Relaxed structures from a DFT study of NH2 adsorbed on Ge(100)-(2×1), with one Cl on each dimer atom

They can include metastable forms and reference structures, such as a clean host or a free molecule. Learned potentials proposed many of the starting structures, and made any amorphous part.

A slab (Cl8Ge56H18N, net moment 1 μB), relaxed in r2SCAN+rVV10 with the first 32 atoms held:
83
Lattice="11.3135 0 0 0 11.3135 0 0 0 28" pbc="T T F"
H 3.676 0.848 5.005
H 9.331 0.846 5
H 4.809 1.98 5.005
H 10.467 1.982 5
H 0.846 3.675 5
H 6.505 3.676 5.005
H 1.982 4.811 5
H 7.637 4.809 5.005
H 3.675 6.503 5
H 9.333 6.505 5.005
H 4.811 7.639 5
H 10.465 7.637 5.005
H 0.848 9.333 5.005
H 6.503 9.331 5
H 1.98 10.465 5.005
H 7.639 10.467 5
Ge 2.828 0 5.937
Ge 8.485 0 5.937
Ge 0 2.828 5.937
Ge 5.657 2.828 5.937
Ge 2.828 5.657 5.937
Ge 8.485 5.657 5.937
Ge 0 8.485 5.937
Ge 5.657 8.485 5.937
Ge 1.414 1.414 7.351
Ge 7.071 1.414 7.351
Ge 4.243 4.243 7.351
Ge 9.899 4.243 7.351
Ge 1.414 7.071 7.351
Ge 7.071 7.071 7.351
Ge 4.243 9.899 7.351
Ge 9.899 9.899 7.351
Ge 11.292 0.025 8.758
Ge 2.809 2.848 8.755
Ge 8.499 2.82 8.755
Ge 0.004 5.645 8.756
Ge 5.638 5.679 8.762
Ge 2.856 8.464 8.751
Ge 8.467 8.498 8.762
Ge 5.682 11.283 8.765
Ge 4.246 1.416 10.088
Ge 7.078 4.256 10.104
Ge 9.889 7.068 10.114
Ge 1.424 9.899 10.074
Ge 9.891 1.43 10.236
Ge 1.4 4.242 10.222
Ge 4.234 7.066 10.249
Ge 7.068 9.871 10.26
Ge 5.649 2.857 11.468
Ge 8.48 5.655 11.515
Ge 0.018 8.492 11.45
Ge 2.837 11.309 11.454
Ge 8.482 0.006 11.677
Ge 0 2.842 11.694
Ge 2.801 5.656 11.682
Ge 5.65 8.451 11.74
Ge 1.488 1.361 12.979
Ge 6.965 1.452 12.978
Ge 4.298 4.218 12.987
Ge 9.85 4.308 13.047
Ge 1.334 7.125 13.008
Ge 9.998 9.878 12.96
Ge 4.173 9.958 13.016
Ge 7.142 6.988 13.089
Ge 3.34 2.34 14.239
Ge 9.04 8.051 14.235
Ge 2.296 9.004 14.248
Ge 0.546 10.804 14.246
Ge 5.095 0.538 14.264
Ge 8.023 3.213 14.27
Ge 10.777 6.217 14.313
Ge 6.801 5.311 14.89
Cl 4.854 5.479 15.883
N 8.077 5.788 16.117
Cl 8.458 8.949 16.129
Cl 8.772 2.443 16.159
Cl 5.609 0.091 16.306
Cl 2.696 2.719 16.256
Cl 0.163 5.703 16.287
Cl 2.804 8.556 16.292
Cl 0.08 11.253 16.296
H 8.434 5.014 16.667
H 7.859 6.574 16.718
